Relaxed structures: amorphous Si6Se73Te21

A learned potential made each cell by melting and quenching, and DFT then relaxed it at 0 K.

A cell of the glass, with its volume free (73 Se, 6 Si and 21 Te atoms), relaxed in r2SCAN+rVV10:
100
Lattice="14.7763 0 0 0 14.7763 0 0 0 14.7763" pbc="T T T"
Se 6.077 13.183 0.039
Se 3.088 4.488 0.547
Se 11.384 5.607 0.614
Se 9.913 12.846 0.755
Te 10.462 1.73 0.966
Se 13.193 9.948 1.168
Te 9.462 8.384 1.517
Se 8.178 4.441 1.632
Se 0.925 0.037 1.666
Se 3.403 6.395 1.837
Se 7.321 9.866 1.757
Se 14.662 5.306 1.853
Se 11.721 3.723 2.002
Se 3.636 9.842 1.999
Se 8.377 2.153 2.328
Se 6.024 4.856 2.353
Te 5.833 12.513 2.461
Se 1.138 7 2.677
Te 1.874 11.484 2.92
Se 7.953 13.768 3.201
Se 0.922 1.532 3.462
Se 4.542 0.92 3.604
Se 2.991 2.673 3.551
Te 12.596 14.384 3.704
Se 7.19 9.301 4.159
Se 5.383 7.832 4.471
Se 11.169 8.928 4.482
Se 6.134 5.616 4.63
Se 11.745 6.7 4.613
Te 9.299 12.107 4.652
Se 9.61 5.674 4.939
Se 10.65 0.507 4.997
Se 14.68 4.497 5.152
Se 3.032 11.191 5.162
Se 11.808 2.591 5.288
Se 4.253 14.466 5.586
Se 14.235 14.218 5.721
Se 14.676 6.597 6.174
Se 1.701 9.651 6.428
Se 13.148 11.03 6.64
Se 7.998 12.825 6.717
Te 10.284 4.034 6.78
Te 2.358 7.198 6.751
Te 10.79 9.938 6.869
Se 8.379 8.05 7.024
Se 5.819 0.606 7.113
Te 0.107 2.811 7.123
Se 3.958 3.643 7.218
Se 6.391 11.157 7.177
Te 12.659 13.336 7.572
Se 1.974 4.168 8.309
Se 1.392 12.52 8.446
Se 6.38 5.364 8.521
Se 4.525 1.759 8.644
Se 7.416 9.63 8.586
Se 3.652 12.057 8.618
Te 14.351 9.119 8.821
Te 8.808 6.33 8.918
Se 11.148 1.416 8.983
Se 4.303 8.486 9.169
Te 13.386 4.573 9.304
Te 11.659 7.999 9.443
Te 9.066 13.958 9.793
Te 10.739 11.843 9.86
Se 14.093 0.673 10.076
Se 5.06 6.385 10.089
Se 0.204 11.342 10.085
Se 0.785 7.419 10.429
Te 4.388 14.008 10.649
Se 8.977 3.716 10.706
Se 2.693 8.725 10.823
Si 10.533 2.046 11.031
Si 13.861 2.76 11.004
Te 6.714 12.554 10.997
Se 1.217 14.602 11.339
Te 12.241 6.167 11.387
Se 9.415 0.345 12.1
Se 0.949 3.387 12.131
Se 4.737 1.369 12.335
Se 13.319 9.752 12.431
Se 12.135 2.771 12.533
Se 6.011 9.961 12.618
Se 5.721 4.343 12.846
Se 8.952 4.366 13.047
Se 7.461 6.095 13.005
Si 1.261 1.322 13.091
Se 3.582 5.151 13.096
Se 3.227 11.325 13.295
Se 11.369 12.492 13.693
Se 10.052 8.894 13.869
Se 5.127 8.243 14.028
Se 3.272 0.994 14.136
Se 1.406 8.183 14.106
Si 11.879 10.326 14.106
Te 7.933 11.557 14.076
Si 14.727 9.91 14.222
Se 1.131 11.872 14.397
Se 13.56 5.947 14.551
Si 3.275 9.437 14.556
Se 14.404 1.028 14.699

A cell of the glass, with its volume free (73 Se, 6 Si and 21 Te atoms), relaxed in r2SCAN+rVV10:
100
Lattice="14.7791 0 0 0 14.7791 0 0 0 14.7791" pbc="T T T"
Se 10.591 13.537 0.022
Si 4.862 11.688 0.092
Se 10.761 6.682 0.28
Se 9.73 11.446 0.726
Se 0.328 11.014 0.888
Te 8.723 7.896 1.251
Se 0.221 2.036 1.4
Si 7.105 13.684 1.483
Se 7.667 1.148 1.613
Se 1.86 0.412 1.745
Se 13.202 9.765 1.721
Se 5.263 6.414 1.785
Te 12.404 13.958 1.775
Se 1.346 4.062 1.872
Se 3.86 8.328 2.044
Se 0.046 7.764 2.202
Se 11.534 5.742 2.276
Se 4.805 11.325 2.357
Se 5.052 13.728 2.51
Se 8.552 12.276 2.62
Te 11.523 2.619 2.888
Se 9.865 9.034 3.2
Te 9.34 4.334 3.267
Se 10.877 0.216 3.56
Se 4.646 5.075 3.584
Se 1.657 14.747 4.072
Te 12.574 10.431 4.165
Se 1.589 10.912 4.218
Se 14.678 7.365 4.396
Se 14.354 12.165 4.52
Se 7.675 2.483 4.641
Se 10.045 7.3 4.836
Se 1.834 2.126 5.035
Se 6.474 5.523 5.06
Se 6.242 7.857 5.381
Se 4.047 2.562 5.504
Se 7.883 13.8 5.472
Te 12.445 3.234 5.644
Te 5.397 13.508 5.662
Te 1.613 8.985 5.811
Se 8.547 11.51 6.115
Si 8.762 2.869 6.564
Se 10.746 1.687 6.742
Se 10.763 11.868 6.679
Te 9.029 8.437 6.9
Se 0.903 4.511 7.246
Se 9.024 4.999 7.162
Se 2.733 6.103 7.419
Se 1.63 13.194 7.423
Te 4.937 8.246 7.689
Se 7.191 1.707 7.813
Se 11.365 8.394 8.057
Te 4.06 2.568 8.185
Se 4.891 13.825 8.19
Se 13.395 0.321 8.289
Se 13.471 11.298 8.433
Se 1.592 2.573 8.488
Te 2.322 10.861 8.451
Te 11.27 4.494 8.714
Si 14.584 13.269 8.772
Se 6.673 6.619 8.853
Se 4.811 11.624 8.98
Te 10.966 11.633 9.308
Se 14.599 7.452 9.428
Si 2.062 6.941 9.492
Se 8.231 10.586 9.509
Se 11.052 6.827 9.775
Te 8.001 13.678 9.873
Se 7.807 1.528 10.075
Te 11.485 14.563 10.106
Se 13.503 3.734 10.168
Se 3.418 8.619 10.163
Se 5.712 5.463 10.55
Si 14.513 5.619 10.825
Se 3.63 14.644 10.886
Se 0.304 13.11 11.022
Se 1.991 5.324 11.105
Se 1.33 0.402 11.384
Se 13.875 9.829 11.825
Te 3.873 12.285 11.771
Se 9.478 13.513 11.89
Te 8.594 9.995 11.961
Se 8.469 7.422 12.141
Te 13.052 0.69 12.308
Se 4.114 2.788 12.57
Se 6.297 6.699 12.582
Se 11.552 2.707 12.804
Se 13.405 6.039 12.787
Se 12.467 11.239 13.054
Te 14.734 8.08 13.484
Se 5.015 1.056 13.825
Se 5.276 9.722 13.758
Te 7.466 1.998 13.986
Se 4.121 4.592 14.135
Se 2.948 12.704 14.241
Se 6.706 12.901 14.165
Se 14.031 12.577 14.281
Se 10.277 2.019 14.612
Se 1.842 4.989 14.558
Se 3.337 8.619 14.575

A cell of the glass, with its volume free (73 Se, 6 Si and 21 Te atoms), relaxed in r2SCAN+rVV10:
100
Lattice="14.769 0 0 0 14.769 0 0 0 14.769" pbc="T T T"
Se 11.279 4.199 0.084
Te 4.136 5.005 0.211
Se 3.19 7.473 0.309
Te 14.171 14.211 0.34
Se 12.16 10.504 0.676
Se 8.343 1.617 0.833
Se 10.36 13.507 0.757
Se 6.945 3.412 1.01
Se 4.404 0.86 1.073
Se 11.736 6.317 1.06
Se 3.38 12.007 1.225
Se 14.034 6.435 1.381
Te 10.994 2.566 2.071
Si 10.901 11.762 2.109
Se 2.899 4.409 2.289
Si 3.284 14.042 2.305
Se 6.357 6.301 2.578
Te 8.689 4.939 2.771
Se 9.018 10.714 2.91
Se 1.126 14.501 2.864
Se 13.463 2.925 3.033
Se 8.161 0.379 3.056
Se 4.852 8.956 3.277
Te 6.373 12.645 3.528
Se 0.488 9.996 3.813
Te 14.383 6.008 3.923
Se 1.417 7.839 3.885
Se 11.966 12.288 4.049
Te 4.443 5.116 4.328
Se 6.806 7.878 4.296
Se 4.396 14.105 4.305
Te 6.622 1.875 4.357
Se 11.125 8.052 4.428
Te 1.834 1.7 4.531
Se 4.603 10.88 4.483
Se 9.55 6.346 4.842
Si 10.016 11.396 4.864
Se 12.798 1.97 5.055
Te 8.48 3.241 5.844
Se 1.161 11.012 5.83
Se 2.332 4.329 5.973
Se 8.799 13.009 5.987
Se 10.359 9.527 6.166
Se 11.991 3.757 6.371
Se 0.826 0.622 6.593
Se 13.138 8.038 6.979
Se 0.153 6.471 7.074
Se 14.042 11.537 7.096
Se 2.435 13.769 7.284
Se 6.743 10.052 7.449
Se 10.543 13.327 7.578
Se 4.326 7.121 7.722
Se 4.773 1.489 7.79
Te 4.08 4.514 7.825
Se 8.46 1.628 7.891
Te 7.343 6.148 7.954
Te 13.768 4.385 8.109
Se 9.838 5.565 8.255
Se 13.69 9.725 8.597
Se 4.889 11.004 8.642
Se 9.861 11.298 8.731
Se 6.558 2.287 9.089
Se 3.559 14.624 9.114
Te 7.79 8.583 9.215
Te 1.542 8.738 9.662
Se 0.07 0.86 10.029
Se 12.84 1.985 10.108
Se 7.214 13.49 10.08
Se 9.953 4.319 10.25
Te 4.297 7.887 10.269
Te 11.409 10.793 10.619
Se 1.863 2.363 10.742
Se 12.494 6.677 10.679
Se 5.852 11.607 10.658
Te 1.024 4.716 10.865
Se 1.744 10.813 11.015
Se 6.754 5.201 11.546
Se 4.407 5.584 11.46
Se 10.516 5.941 11.854
Se 8.458 1.521 12.005
Se 13.162 8.439 12.024
Si 6.881 14.671 11.992
Se 10.45 0.112 12.208
Se 4.869 1.003 12.185
Se 11.953 1.914 12.337
Se 9.792 11.412 12.579
Te 13.885 4.484 12.925
Se 13.042 13.228 12.872
Se 0.48 7.839 13.23
Se 8.231 8.164 13.255
Te 0.644 10.301 13.399
Se 7.636 5.885 13.609
Te 4.456 9.142 13.655
Se 3.028 12.88 13.81
Se 6.763 13.279 13.811
Se 0.925 1.02 13.855
Si 11.399 12.151 14.009
Si 4.753 14.369 13.99
Se 0.514 3.2 14.63
Se 6.76 9.233 14.747

A cell of the glass, with its volume free (73 Se, 6 Si and 21 Te atoms), relaxed in r2SCAN+rVV10:
100
Lattice="14.7992 0 0 0 14.7992 0 0 0 14.7992" pbc="T T T"
Se 2.244 12.957 0.384
Se 6.453 8.109 0.453
Si 8.044 9.74 0.476
Si 5.211 10.035 0.484
Se 7.92 0.104 0.913
Te 13.972 0.765 0.859
Se 9.307 1.943 1.017
Se 12.93 3.211 0.958
Se 8.085 3.997 1.043
Te 12.184 6.202 1.245
Se 6.809 11.545 1.159
Te 4.177 14.3 1.408
Se 14.35 7.441 1.732
Se 2.986 7.73 1.675
Se 9.926 9.35 1.683
Se 14.593 10.454 1.815
Se 0.293 12.936 1.766
Se 3.6 9.997 2.055
Se 11.802 0.175 2.205
Te 1.532 4.909 2.211
Se 3.394 3.247 2.325
Se 11.391 5.305 3.48
Se 9.476 12.674 3.466
Se 7.968 6.339 3.818
Se 2.603 1.597 3.881
Se 7.019 8.453 4.134
Te 11.925 1.709 4.277
Se 9.3 1.937 4.28
Se 4.736 12.426 4.391
Te 11.814 12.367 4.357
Se 1.427 10.796 4.733
Se 6.564 4.72 4.794
Se 6.33 14.096 4.78
Se 2.969 6.316 4.966
Se 0.065 8.911 5.147
Te 13.579 5.517 5.288
Se 1.528 2.925 5.5
Se 11.628 7.18 5.775
Te 8.203 12.72 5.774
Se 12.085 14.323 5.906
Se 8.219 9.044 6.113
Se 3.191 4.368 6.345
Si 1.539 7.578 6.285
Se 9.266 2.262 6.626
Se 11.259 3.596 6.566
Se 3.767 12.634 6.598
Si 2.221 10.965 6.847
Se 7.343 4.475 6.991
Se 0.203 6.228 7.501
Se 2.921 8.892 7.592
Se 4.175 1.648 7.745
Se 6.61 9.334 7.767
Te 5.635 6.349 7.888
Te 12.169 7.835 8.228
Se 12.494 1.416 8.349
Te 6.405 11.988 8.326
Se 1.012 11.942 8.426
Se 10.415 9.778 8.53
Se 12.025 11.48 8.534
Se 14.159 3.194 8.551
Te 2.174 0.498 8.829
Te 6.314 0.664 8.851
Se 10.352 6.224 9.166
Se 13.521 14.385 9.341
Se 8.631 3.557 9.819
Te 0.37 9.658 9.786
Se 8.495 11.809 9.844
Se 0.887 2.321 10.081
Te 9.254 14.216 10.109
Se 6.339 6.194 10.391
Se 13.144 11.058 10.559
Se 6.761 2.417 10.669
Se 10.514 2.511 10.818
Se 3.027 5.666 10.768
Se 0.668 5.556 10.873
Se 10.477 6.894 11.402
Se 5.966 8.233 11.365
Se 12.81 14.433 11.634
Se 14.524 7.53 11.697
Te 3.407 8.542 12.139
Se 4.743 0.116 12.32
Se 12.015 5.397 12.351
Se 3.603 4.095 12.514
Se 6.409 13.29 12.624
Te 0.248 14.016 12.704
Se 10.68 3.507 12.93
Se 0.347 11.432 12.984
Te 8.633 14.412 13.032
Se 8.948 10.119 13.195
Se 4.508 10.67 13.168
Te 7.443 4.696 13.485
Se 12.541 9.009 13.78
Se 4.949 5.205 14.045
Se 1.277 2.048 14.106
Te 1.507 7.742 14.32
Se 4.544 1.25 14.373
Te 0.152 4.203 14.528
Si 10.783 10.217 14.525
Si 13.609 10.889 14.609
Se 11.784 12.275 14.737

A cell of the glass, with its volume free (73 Se, 6 Si and 21 Te atoms), relaxed in r2SCAN+rVV10:
100
Lattice="14.7991 0 0 0 14.7991 0 0 0 14.7991" pbc="T T T"
Se 4.57 9.219 0.066
Se 12.805 5.364 0.161
Se 8.37 8.916 0.242
Se 4.795 0.466 0.308
Te 6.577 11.02 0.49
Se 1.1 3.267 0.764
Se 13.913 13.276 0.801
Te 8.339 2.361 1.036
Se 5.423 4.306 1.069
Se 13.828 9.516 1.088
Se 10.617 5.675 1.194
Se 12.697 1.782 1.279
Se 3.735 5.955 1.409
Se 14.016 5.948 2.071
Se 10.534 11.622 2.13
Se 10.404 13.946 2.118
Si 12.628 14.507 2.237
Si 8.46 8.545 2.478
Te 4.7 12.565 2.493
Se 7.731 6.376 2.643
Se 0.544 8.928 2.788
Te 1.772 11.174 3.117
Se 10.584 8.542 3.32
Te 2.518 5.242 3.528
Se 4.991 10.131 3.491
Te 6.964 13.881 3.471
Se 13.356 4.356 3.732
Se 7.289 9.842 4.032
Se 13.747 14.635 4.23
Se 10.525 2.333 4.287
Se 6.9 2.696 4.307
Te 10.393 10.93 4.674
Se 8.642 5.948 4.797
Se 8.574 1.264 5.143
Se 12.928 10.959 5.077
Se 3.999 6.389 5.206
Se 12.645 5.888 5.363
Se 3.932 14.763 5.454
Se 6.927 4.631 5.666
Si 12.679 13.201 5.665
Se 10.456 13.495 5.76
Se 5.964 13.671 5.847
Te 1.83 11.409 5.895
Se 2.674 8.287 6.014
Se 11.772 2.133 6.268
Se 4.175 2.16 6.359
Se 14.634 6.192 6.57
Se 1.111 13.708 6.813
Se 0.451 2.495 7.075
Se 13.681 13.555 7.683
Se 11.166 8.243 7.81
Se 4.573 10.773 7.809
Te 10.696 3.839 7.854
Se 5.735 7.162 7.94
Si 3.939 8.551 7.944
Se 8.052 10.867 7.894
Se 2.569 2.071 8.079
Se 14.547 4.454 8.145
Se 14.32 9.668 8.11
Te 4.245 5.019 8.245
Se 7.07 2.079 8.397
Te 10.191 13.996 8.963
Se 6.442 14.738 9.08
Te 9.052 8.025 9.243
Se 9.928 11.492 9.186
Se 9.292 2.404 9.401
Si 12.738 8.69 9.437
Se 6.233 10.979 9.461
Se 2.69 8.027 9.797
Te 1.277 10.133 9.882
Se 9.635 5.798 10.37
Se 13.546 6.82 10.449
Te 5.379 3.94 10.503
Se 2.103 13.724 10.635
Se 12.439 10.442 10.874
Se 3.424 0.814 11.147
Se 5.671 0.108 11.293
Se 9.455 14.625 11.445
Te 0.374 3.607 11.701
Se 6.396 8.221 11.834
Te 11.519 6.382 12.028
Te 12.533 2.897 12.182
Se 4.239 5.394 12.326
Se 12.898 0.386 12.539
Se 0.804 13.173 12.507
Se 4.419 9.411 12.595
Se 9.305 12.704 12.7
Se 11.245 9.761 12.842
Se 6.169 6.39 13.245
Se 6.21 12.175 13.196
Se 9.153 3.213 13.537
Te 0.387 9.267 13.743
Se 11.351 11.927 13.718
Se 0.924 4.917 13.75
Te 2.125 11.375 13.859
Te 4.62 2.766 13.968
Se 9.236 5.519 14.128
Se 1.309 1.27 14.436
Si 13.901 0.541 14.581
Te 7.315 14.774 14.79

A cell of the glass, with its volume free (73 Se, 6 Si and 21 Te atoms), relaxed in r2SCAN+rVV10:
100
Lattice="14.7399 0 0 0 14.7399 0 0 0 14.7399" pbc="T T T"
Se 1.369 10.732 0.209
Te 10.483 11.802 0.166
Si 2.445 2.492 0.265
Se 13.873 9.929 0.423
Se 1.11 13.118 0.356
Te 9.269 5.701 0.51
Te 6.534 11.748 0.63
Se 5.848 1.211 0.988
Se 0.499 1.478 1.027
Te 12.056 7.221 1.208
Se 3.886 8.434 1.174
Se 8.423 13.288 1.177
Se 8.947 2.818 1.329
Si 2.303 5.483 1.599
Se 4.493 6.179 1.623
Se 3.093 13.475 1.576
Se 8.735 9.396 1.704
Se 10.621 1.151 1.904
Se 3.995 2.582 1.985
Se 1.041 7.356 1.958
Te 12.163 12.992 2.056
Se 13.879 5.842 2.218
Se 4.956 9.617 2.954
Se 7.764 3.521 3.238
Se 1.856 3.973 3.19
Te 7.04 8.015 3.163
Te 9.214 5.887 3.816
Te 11.089 8.368 3.753
Se 5.472 13.284 3.912
Se 10.796 12.312 4.107
Te 2.054 0.261 4.224
Se 6.644 0.637 4.156
Te 10.649 1.698 4.506
Se 13.177 1.907 4.605
Se 14.388 12.928 4.629
Se 12.923 7.544 5.237
Se 3.614 13.237 5.338
Te 2.719 6.025 5.444
Se 12.583 11.538 5.488
Se 5.539 6.9 5.588
Te 7.247 10.967 5.684
Si 13.872 0.093 5.829
Se 6.263 4.71 5.826
Se 7.899 0.416 6.133
Se 0.318 5.031 6.056
Se 3.073 9.731 6.058
Te 11.971 5.17 6.209
Se 1.116 1.039 6.496
Te 8.428 6.976 6.642
Se 9.152 9.532 6.589
Te 4.006 3.572 6.955
Se 10.601 2.748 7.289
Se 2.303 7.899 7.27
Te 5.049 10.834 7.355
Se 12.353 14.164 7.41
Se 6.169 0.172 7.724
Se 10.642 6.406 7.936
Se 1.357 12.344 8.046
Se 12.343 1.644 8.36
Se 0.61 5.205 8.38
Se 14.372 10.912 8.697
Te 5.638 2.352 8.934
Se 2.087 3.502 8.892
Se 4.759 6.741 9.066
Se 8.518 8.752 9.747
Se 0.724 9.13 9.77
Se 1.522 13.947 9.755
Te 6.848 5.522 9.861
Se 5.033 13.502 10.129
Se 9.046 1.195 10.339
Te 6.616 11.499 10.295
Te 10.451 12.008 10.507
Se 11.773 4.293 10.702
Se 3.189 6.19 10.766
Se 10.549 9.49 10.772
Se 11.294 0.735 11.098
Se 13.03 7.49 11.155
Se 2.968 13.008 11.304
Se 7.609 7.379 11.468
Se 11.091 6.301 11.753
Se 0.079 2.396 11.941
Se 3.491 9.884 11.947
Se 1.125 9.889 12.002
Se 8.431 12.35 12.007
Se 7.91 1.334 12.328
Si 13.392 4.166 12.308
Se 8.279 3.784 12.44
Se 14.527 6.186 12.491
Te 3.971 7.535 12.782
Se 3.184 1.202 13.273
Se 10.655 0.225 13.387
Se 12.705 10.82 13.392
Se 5.457 13.083 13.431
Se 12.945 14.423 13.76
Si 13.874 1.788 13.949
Se 7.031 4.83 14.089
Se 1.967 4.581 14.23
Se 12.421 3.495 14.279
Se 8.941 8.215 14.397
Si 4.374 14.609 14.708
